Relaxed surfaces of LaNi5 (P6/mmm)

Miller indices refer to the conventional cell with roughly a = 5.0 Å, c = 4.0 Å. A slab's termination, or an adsorbate's site, needn't be the most stable one. Unless it was free, the lattice is the bulk crystal's, which may come from another functional.

A (10-10) slab (3 La and 15 Ni atoms, net moment 6.1 μB), relaxed in r2SCAN with the first 6 atoms held:
18
Lattice="3.9376 0 0 0 4.9601 0 0 0 27.0949" pbc="T T F"
Ni 1.969 0 12.116
La 0 2.48 12.116
Ni 0 0 13.547
Ni 1.969 1.24 14.263
Ni 1.969 3.72 14.263
Ni 0 2.48 14.979
La 0 0 7.837
Ni 1.969 2.48 7.946
Ni 0 2.48 9.237
Ni 1.969 1.224 9.963
Ni 1.969 3.736 9.963
Ni 0 0 10.635
La 0 0 16.372
Ni 1.969 2.48 16.457
Ni 0 2.48 18.167
Ni 1.969 1.218 18.52
Ni 1.969 3.742 18.52
Ni 0 0 19.023

A (11-21) slab (10 La and 50 Ni atoms, net moment 20.6 μB), relaxed in r2SCAN:
60
Lattice="8.5912 0 0 0 9.3071 0 0 0 26.1326" pbc="T T F"
Ni 0 9.048 8.143
La 0 2.65 8.714
La 4.296 7.338 8.718
Ni 1.421 7.334 8.939
Ni 7.17 7.334 8.939
Ni 2.106 0.388 8.96
Ni 6.485 0.388 8.96
Ni 2.944 2.72 8.956
Ni 5.647 2.72 8.956
Ni 2.146 4.997 8.996
Ni 6.445 4.997 8.996
Ni 4.296 0.954 9.846
Ni 0 5.614 9.882
Ni 1.371 3.917 10.946
Ni 7.22 3.917 10.946
Ni 2.93 8.558 10.903
Ni 5.662 8.558 10.903
Ni 2.153 1.648 10.958
Ni 6.438 1.648 10.958
La 4.296 3.979 11.016
Ni 2.15 6.288 10.975
Ni 6.442 6.288 10.975
La 0 8.635 11.015
Ni 0 2.273 12.005
Ni 4.296 6.919 11.998
La 4.296 0.622 13.046
Ni 1.469 0.638 13.064
Ni 7.123 0.638 13.064
Ni 2.148 2.96 13.066
Ni 6.443 2.96 13.066
La 0 5.299 13.086
Ni 2.827 5.282 13.069
Ni 5.764 5.282 13.069
Ni 2.148 7.614 13.066
Ni 6.443 7.614 13.066
Ni 4.296 3.647 14.127
Ni 0 8.308 14.134
La 0 1.942 15.117
La 4.296 6.592 15.117
Ni 2.925 2.004 15.186
Ni 5.667 2.004 15.186
Ni 2.142 4.272 15.174
Ni 6.449 4.272 15.174
Ni 1.366 6.669 15.229
Ni 7.225 6.669 15.229
Ni 2.146 8.94 15.158
Ni 6.445 8.94 15.158
Ni 4.296 0.307 16.25
Ni 0 4.966 16.286
Ni 2.15 0.923 17.136
Ni 6.442 0.923 17.136
Ni 1.352 3.2 17.176
Ni 7.24 3.2 17.176
Ni 2.189 5.532 17.173
Ni 6.402 5.532 17.173
Ni 2.874 7.893 17.194
Ni 5.717 7.893 17.194
La 4.296 3.271 17.418
La 0 7.889 17.415
Ni 4.296 6.179 17.99

A (20-21) slab (12 La and 60 Ni atoms, net moment 24.8 μB), relaxed in r2SCAN:
72
Lattice="4.9601 0 0 0 17.9411 0 0 0 26.9532" pbc="T T F"
La 0 17.815 7.964
Ni 2.48 4.052 8.611
Ni 0 13.069 8.628
Ni 2.48 1.678 8.851
Ni 1.231 6.145 8.852
Ni 3.73 6.145 8.852
Ni 0 10.634 8.891
Ni 1.249 15.147 8.869
Ni 3.711 15.147 8.869
Ni 2.48 17.197 9.12
Ni 0 8.21 9.198
La 2.48 12.357 9.523
La 0 3.514 9.66
Ni 2.48 7.745 10.057
Ni 0 16.593 10.355
Ni 1.246 9.681 10.65
Ni 3.714 9.681 10.65
Ni 1.231 0.712 10.657
Ni 3.729 0.712 10.657
Ni 2.48 5.238 10.682
Ni 0 14.164 10.686
Ni 2.48 2.797 10.94
Ni 0 11.774 10.941
La 0 6.932 11.595
La 2.48 15.863 11.63
Ni 0 2.11 12.221
Ni 2.48 11.087 12.167
Ni 1.237 4.159 12.523
Ni 3.723 4.159 12.523
Ni 2.48 8.628 12.493
Ni 1.245 13.123 12.513
Ni 3.716 13.123 12.513
Ni 0 17.635 12.557
Ni 2.48 6.215 12.899
Ni 0 15.213 12.861
La 2.48 1.406 13.485
La 0 10.364 13.468
Ni 0 5.555 14.054
Ni 2.48 14.499 14.092
Ni 1.243 7.611 14.43
Ni 3.717 7.611 14.43
Ni 2.48 12.076 14.396
Ni 1.235 16.589 14.44
Ni 3.725 16.589 14.44
Ni 0 3.142 14.46
Ni 2.48 9.66 14.732
Ni 0 0.683 14.787
La 0 13.848 15.323
La 2.48 4.838 15.358
Ni 0 8.974 16.013
Ni 2.48 17.937 16.012
Ni 1.234 2.09 16.303
Ni 3.726 2.09 16.303
Ni 0 6.532 16.271
Ni 1.249 11.058 16.297
Ni 3.711 11.058 16.297
Ni 2.48 15.547 16.268
Ni 2.48 13.118 16.599
Ni 0 4.026 16.896
La 2.48 8.256 17.293
La 0 17.354 17.431
Ni 2.48 3.56 17.756
Ni 0 12.514 17.833
Ni 2.48 1.136 18.063
Ni 1.249 5.625 18.102
Ni 3.711 5.625 18.102
Ni 0 10.092 18.103
Ni 1.231 14.564 18.084
Ni 3.729 14.564 18.084
Ni 0 7.718 18.342
Ni 2.48 16.642 18.325
La 2.48 11.897 18.989

A (30-31) slab (16 La and 80 Ni atoms, net moment 32.8 μB), relaxed in r2SCAN:
96
Lattice="9.9203 0 0 2.4801 12.5696 0 0 0 26.4053" pbc="T T F"
Ni 2.478 1.723 8.018
La 5.003 3.573 8.578
La 9.877 3.57 8.579
Ni 3.727 9.948 8.591
Ni 6.194 9.944 8.585
Ni 8.681 9.912 8.581
Ni 11.158 9.915 8.587
Ni 4.962 12.03 8.626
Ni 2.487 7.843 8.658
Ni 7.435 7.828 8.653
Ni 9.92 11.968 8.736
Ni 2.479 5.541 9.24
Ni 7.44 5.525 9.252
Ni 2.446 11.692 9.538
Ni 7.473 11.692 9.53
Ni 2.482 3.226 9.821
La 9.92 7.439 9.783
La 4.961 7.452 9.778
Ni 1.207 1.111 9.862
Ni 3.753 1.111 9.861
Ni 6.236 1.125 9.882
Ni 8.644 1.126 9.883
Ni 7.439 3.203 9.905
Ni 2.48 9.308 10.538
Ni 7.441 9.311 10.526
Ni 2.482 6.938 11.144
Ni 7.439 6.947 11.143
Ni 4.96 2.743 11.166
Ni 9.92 2.741 11.17
Ni 1.232 4.826 11.174
Ni 3.729 4.828 11.173
Ni 6.185 4.84 11.182
Ni 8.695 4.838 11.183
La 4.959 11.117 11.186
La 9.921 11.101 11.217
Ni 4.96 0.36 11.83
Ni 9.921 0.356 11.831
Ni 4.953 6.439 12.522
Ni 9.927 6.439 12.524
Ni 3.725 8.515 12.516
Ni 6.191 8.519 12.508
Ni 8.686 8.518 12.514
Ni 11.159 8.514 12.523
La 2.48 2.219 12.552
La 7.44 2.212 12.566
Ni 2.49 10.602 12.59
Ni 7.43 10.609 12.57
Ni 4.954 4.083 13.202
Ni 9.926 4.083 13.203
La 7.44 5.953 13.839
Ni 4.95 10.133 13.815
Ni 9.931 10.126 13.835
Ni 4.953 1.726 13.881
Ni 9.927 1.727 13.883
La 2.48 5.946 13.853
Ni 3.715 12.22 13.889
Ni 6.202 12.221 13.883
Ni 8.675 12.217 13.892
Ni 11.169 12.216 13.898
Ni 4.959 7.81 14.574
Ni 9.921 7.805 14.576
Ni 1.231 3.338 15.232
Ni 3.728 3.34 15.231
Ni 6.185 3.327 15.222
Ni 8.696 3.326 15.223
Ni 4.96 5.425 15.235
Ni 9.921 5.422 15.239
La 2.481 9.618 15.219
La 7.439 9.634 15.188
Ni 2.478 1.227 15.261
Ni 7.442 1.219 15.262
Ni 4.96 11.427 15.868
Ni 9.92 11.424 15.88
Ni 7.441 4.963 16.501
Ni 6.236 7.04 16.522
Ni 8.645 7.04 16.523
Ni 3.753 7.055 16.544
Ni 11.128 7.054 16.544
La 4.961 0.726 16.622
La 9.92 0.714 16.628
Ni 2.478 4.94 16.585
Ni 4.995 9.043 16.868
Ni 9.887 9.044 16.875
Ni 2.481 2.625 17.165
Ni 7.44 2.64 17.154
Ni 2.473 0.323 17.747
Ni 7.441 8.767 17.669
Ni 7.446 0.337 17.753
La 5.004 4.596 17.826
La 9.878 4.592 17.828
Ni 2.478 8.705 17.779
Ni 3.713 10.787 17.814
Ni 6.202 10.82 17.818
Ni 8.68 10.823 17.824
Ni 11.167 10.791 17.82
Ni 2.482 6.443 18.387

A (11-20) slab (5 La and 25 Ni atoms, net moment 10 μB), relaxed in r2SCAN:
30
Lattice="3.9376 0 0 0 8.5912 0 0 0 28.0403" pbc="T T F"
Ni 1.969 6.373 8.006
La 0 0.008 9.002
Ni 0 5.626 9.039
Ni 1.969 4.28 9.195
Ni 0 2.994 9.3
Ni 1.969 2.142 10.298
Ni 1.969 6.46 10.295
Ni 1.969 0.004 11.466
Ni 0 1.399 11.451
Ni 0 7.219 11.466
La 0 4.32 11.64
Ni 1.969 2.109 12.773
Ni 1.969 6.476 12.769
Ni 0 2.797 14.02
Ni 1.969 4.292 14.02
Ni 0 5.782 14.02
La 0 8.586 14.02
Ni 1.969 2.109 15.267
Ni 1.969 6.476 15.271
La 0 4.32 16.4
Ni 1.969 0.004 16.574
Ni 0 1.399 16.589
Ni 0 7.219 16.574
Ni 1.969 2.142 17.742
Ni 1.969 6.46 17.745
Ni 0 2.994 18.74
Ni 1.969 4.28 18.845
La 0 0.008 19.039
Ni 0 5.626 19.002
Ni 1.969 6.373 20.035

A (10-11) slab (8 La and 40 Ni atoms, net moment 16.3 μB), relaxed in r2SCAN with the first 20 atoms held:
48
Lattice="6.3331 0 0 2.4482 9.128 0 0 0 27.2505" pbc="T T F"
Ni 0.506 0.215 11.69
Ni 4.896 4.779 11.69
Ni 1.73 2.084 12.658
La 4.896 2.084 12.658
Ni 7.092 4.366 12.658
La 2.954 6.648 12.658
Ni 6.121 6.648 12.658
Ni 5.149 8.93 12.658
Ni 2.954 3.953 13.625
Ni 7.345 8.517 13.625
Ni 0.759 0.323 14.109
Ni 5.149 4.887 14.109
Ni 2.954 1.257 14.593
Ni 7.345 5.821 14.593
Ni 5.149 0.844 15.56
La 1.012 3.126 15.56
Ni 4.178 3.126 15.56
Ni 3.207 5.408 15.56
Ni 2.236 7.69 15.56
La 5.402 7.69 15.56
Ni 2.441 6.442 8.022
Ni 6.533 2.778 8.464
Ni 4.607 7.334 8.451
Ni 2.342 3.853 8.847
Ni 6.876 8.131 8.817
La 2.484 1.05 9.542
La 6.74 5.56 9.739
Ni 5.583 1.012 9.763
Ni 4.587 3.288 9.778
Ni 3.664 5.584 9.789
Ni 2.709 7.92 9.777
Ni 6.833 2.853 10.738
Ni 4.899 7.528 10.762
Ni 2.682 3.828 11.207
Ni 7.084 8.413 11.191
Ni 0.989 0.419 16.522
Ni 5.338 4.975 16.557
Ni 7.605 5.942 16.948
Ni 3.242 1.365 17.023
Ni 5.47 2.358 17.468
Ni 3.446 6.804 17.623
Ni 1.314 1.92 18.318
Ni 4.713 8.715 18.311
Ni 6.739 4.192 18.377
Ni 5.728 6.489 18.375
La 3.506 4.022 18.536
La 7.768 8.847 18.488
Ni 7.96 6.093 19.174

A (21-30) slab (14 La and 70 Ni atoms, net moment 27.4 μB), relaxed in r2SCAN:
84
Lattice="7.8752 0 0 0 13.1233 0 0 0 27.0051" pbc="T T F"
La 0.005 4.534 8.047
Ni 1.987 11.445 7.991
Ni 7.874 1.716 8.517
Ni 3.942 1.882 8.654
Ni 1.995 0.533 8.798
Ni 5.883 0.511 8.834
Ni 1.97 7.045 8.786
Ni 5.903 7.004 8.771
Ni 7.862 12.323 8.911
Ni 3.953 12.316 8.967
La 0.014 9.383 9.323
La 3.921 9.359 9.335
Ni 1.901 2.802 9.511
Ni 5.974 2.798 9.504
Ni 3.941 6.428 9.908
Ni 7.866 6.574 9.978
Ni 3.937 3.832 10.168
Ni 5.917 11.709 10.227
Ni 5.917 5.142 10.27
Ni 1.955 5.16 10.261
Ni 1.957 11.709 10.263
Ni 0.001 3.799 10.611
La 0.001 0.942 11.142
Ni 1.992 7.498 11.069
Ni 5.877 7.493 11.067
La 3.934 0.982 11.195
Ni 3.942 11.181 11.491
Ni 7.87 11.192 11.552
Ni 1.962 9.82 11.808
Ni 5.911 9.818 11.789
Ni 2.034 3.335 11.888
Ni 5.843 3.325 11.885
Ni 7.873 8.441 12.05
Ni 3.936 8.457 12.076
La 3.937 5.629 12.707
Ni 5.887 12.141 12.669
Ni 1.989 12.15 12.676
La 0 5.66 12.762
Ni 0.001 2.881 13.173
Ni 3.938 2.872 13.306
Ni 1.969 1.409 13.508
Ni 5.906 1.403 13.497
Ni 1.968 7.966 13.505
Ni 5.905 7.969 13.5
Ni 0 13.063 13.699
Ni 3.938 13.055 13.832
La 3.937 10.275 14.243
Ni 1.949 3.795 14.336
Ni 5.926 3.785 14.329
La 7.874 10.307 14.298
Ni 7.873 7.479 14.929
Ni 3.936 7.494 14.955
Ni 1.905 12.61 15.12
Ni 5.971 12.601 15.117
Ni 1.973 6.117 15.216
Ni 5.9 6.115 15.197
Ni 3.933 4.743 15.453
Ni 0.004 4.754 15.514
La 7.872 1.83 15.81
La 3.938 1.87 15.863
Ni 1.939 8.443 15.938
Ni 5.93 8.437 15.936
Ni 3.938 12.136 16.394
Ni 5.895 4.226 16.742
Ni 1.98 10.793 16.735
Ni 5.893 10.776 16.744
Ni 1.979 4.226 16.778
Ni 0 12.103 16.837
Ni 3.929 9.362 17.027
Ni 0.004 9.508 17.097
Ni 2.036 0.014 17.502
Ni 5.839 0.01 17.495
La 3.952 6.552 17.682
La 7.858 6.577 17.67
Ni 0.015 3.619 18.038
Ni 3.924 3.612 18.094
Ni 1.946 2.302 18.171
Ni 5.932 2.279 18.207
Ni 1.965 8.932 18.234
Ni 5.908 8.891 18.219
Ni 0.005 0.93 18.351
Ni 3.936 1.096 18.488
Ni 5.925 4.49 19.014
La 3.942 11.401 18.958

A (21-31) slab (14 La and 70 Ni atoms, net moment 29.5 μB), relaxed in r2SCAN:
84
Lattice="6.3331 0 0 -0.425 17.6517 0 0 0 26.147" pbc="T T F"
Ni 1.58 17.321 7.962
Ni 2.974 7.284 8.331
Ni -0.365 16.074 8.284
La 4.89 5.125 8.515
La 1.574 14.046 8.479
Ni 0.166 0.918 8.725
Ni 1.702 5.34 8.694
Ni 3.124 9.714 8.748
Ni 4.675 14.162 8.686
Ni 0.548 3.239 9.132
Ni 3.512 12.053 9.138
Ni 4.657 2.269 9.428
Ni 1.282 11.1 9.424
Ni 2.386 1.429 9.49
Ni 5.296 10.253 9.582
La 0.916 8.138 9.952
La 3.916 16.959 9.995
Ni 2.721 3.676 10.075
Ni 4.186 8.116 10.112
Ni 5.699 12.518 10.056
Ni 0.836 16.923 10.116
Ni 2.974 6.055 10.529
Ni 5.955 14.869 10.533
Ni 0.743 5.015 10.82
Ni 3.715 13.842 10.817
Ni 4.895 4.03 11.05
Ni 1.53 12.871 11.027
Ni 5.164 6.372 11.518
Ni 1.796 15.194 11.535
La 0.498 1.949 11.628
Ni 3.652 1.957 11.59
Ni 0.28 10.789 11.58
La 3.441 10.78 11.625
Ni 5.436 8.736 12.061
Ni 2.052 17.556 12.084
Ni 3.211 7.713 12.303
Ni -0.167 16.539 12.311
Ni 1.032 6.707 12.507
Ni 3.994 15.525 12.521
Ni 4.642 0.231 13.082
La 2.954 4.644 13.073
Ni 6.121 4.644 13.073
Ni 1.266 9.058 13.065
Ni 2.741 13.47 13.073
La 5.908 13.47 13.073
Ni 4.876 2.582 13.64
Ni 1.489 11.416 13.626
Ni 2.697 1.576 13.843
Ni 5.65 10.402 13.836
Ni 0.472 0.553 14.086
Ni 3.431 9.384 14.063
La 5.41 7.34 14.519
La 2.042 16.161 14.522
Ni 0.744 2.917 14.629
Ni 2.256 7.332 14.557
Ni 3.687 11.746 14.612
Ni 5.202 16.152 14.567
Ni 1.013 5.259 15.097
Ni 3.953 14.07 15.12
Ni 5.165 4.274 15.327
Ni 1.768 13.098 15.33
Ni 2.934 3.234 15.618
Ni 5.861 12.071 15.614
Ni 1.722 1.173 16.035
Ni 4.647 10.018 16.03
Ni 3.187 5.613 16.072
Ni -0.216 14.423 16.091
La 4.992 1.151 16.195
La 1.567 9.981 16.152
Ni 0.187 16.687 16.565
Ni 1.251 7.02 16.719
Ni 3.522 7.86 16.657
Ni 4.201 15.84 16.722
Ni 5.36 6.05 17.015
Ni 1.971 14.888 17.009
Ni 5.742 8.371 17.422
Ni 2.359 17.226 17.399
Ni 4.206 3.949 17.453
Ni 0.808 12.779 17.461
La 1.018 4.164 17.632
La 3.909 12.895 17.668
Ni 2.934 2.005 17.816
Ni 5.848 10.867 17.863
Ni 3.903 9.619 18.185

A (10-10) slab (12 La and 60 Ni atoms, net moment 24.1 μB), relaxed in r2SCAN:
72
Lattice="6.3331 0 0 2.8732 12.3359 0 0 0 28.5268" pbc="T T F"
La 1.483 6.042 7.983
Ni 4.697 6.258 7.998
Ni 8.391 9.155 7.998
La 5.278 9.371 7.98
Ni 5.704 4.577 9.295
Ni 3.382 7.709 9.291
Ni 7.384 10.84 9.291
Ni 1.944 1.543 9.514
Ni 4.147 0.735 9.983
Ni 6.072 2.345 9.986
Ni 1.602 3.88 9.987
Ni 3.584 5.396 9.959
Ni 5.592 6.928 10.017
Ni 7.502 8.488 10.015
Ni 3.173 10.024 9.955
Ni 5.153 11.54 9.984
Ni 0.066 0.021 10.325
Ni 3.819 3.06 10.311
Ni 1.445 6.194 10.718
Ni 5.311 9.224 10.709
La 1.945 1.541 12.137
Ni 5.104 1.547 12.054
Ni 2.676 4.569 12.084
La 5.782 4.582 12.123
Ni 6.549 7.716 12.14
Ni 4.083 10.839 12.086
La 7.304 10.834 12.113
La 3.381 7.713 12.187
Ni 7.759 6.136 13.495
Ni 5.331 9.278 13.522
Ni 6.326 0.015 13.553
Ni 3.891 3.072 13.577
Ni 4.138 0.771 14.263
Ni 6.082 2.306 14.264
Ni 1.685 3.84 14.261
Ni 3.628 5.393 14.253
Ni 5.574 6.939 14.263
Ni 7.52 8.485 14.273
Ni 3.13 10.038 14.266
Ni 5.067 11.572 14.263
Ni 7.258 10.806 14.95
Ni 1.949 1.527 14.973
Ni 5.818 4.6 15.004
Ni 3.39 7.742 15.032
La 7.768 6.165 16.339
La 6.33 0.001 16.39
Ni 0.733 3.039 16.441
La 3.845 3.043 16.414
Ni 4.6 6.162 16.387
La 5.367 9.296 16.404
Ni 8.472 9.309 16.443
Ni 6.044 12.331 16.473
Ni 5.837 4.654 17.818
Ni 3.37 7.684 17.809
Ni 1.876 1.521 18.202
Ni 7.329 10.818 18.215
Ni 4.128 0.807 18.544
Ni 5.996 2.337 18.543
Ni 3.647 5.39 18.512
Ni 5.557 6.95 18.51
Ni 3.213 9.998 18.54
Ni 5.077 11.533 18.541
Ni 1.642 3.854 18.572
Ni 7.565 8.482 18.568
Ni 6.332 -0.001 19.013
Ni 3.765 3.038 19.236
Ni 7.767 6.169 19.236
Ni 5.444 9.301 19.232
La 5.871 4.507 20.547
Ni 2.758 4.723 20.529
Ni 6.451 7.62 20.529
La 3.333 7.836 20.544
